Relaxed crystal structures

Na2WO4 (I-42d), relaxed in HSE06:
{"group": "I-42d", "cell": {"a": 8.037, "c": 7.458}, "sites": [["Na", "8d", 0.153, 0.25, 0.125], ["W", "4b", 0, 0, 0.5], ["O", "16e", 0.3189, 0.4872, 0.1352]]}

SrWO4 (I41/amd), relaxed in HSE06:
{"group": "I4_1/amd", "origin": 2, "cell": {"a": 7.709, "c": 6.887}, "sites": [["Sr", "4a", 0, 0.75, 0.125], ["W", "4b", 0, 0.25, 0.375], ["O", "16h", 0, 0.0686, 0.217]]}

KNaWO4 (I-4), relaxed in HSE06:
{"group": "I-4", "cell": {"a": 6.122, "c": 7.287}, "sites": [["W", "2a", 0, 0, 0], ["K", "2b", 0, 0, 0.5], ["Na", "2c", 0, 0.5, 0.25], ["O", "8g", 0.1417, 0.1893, 0.1407]]}
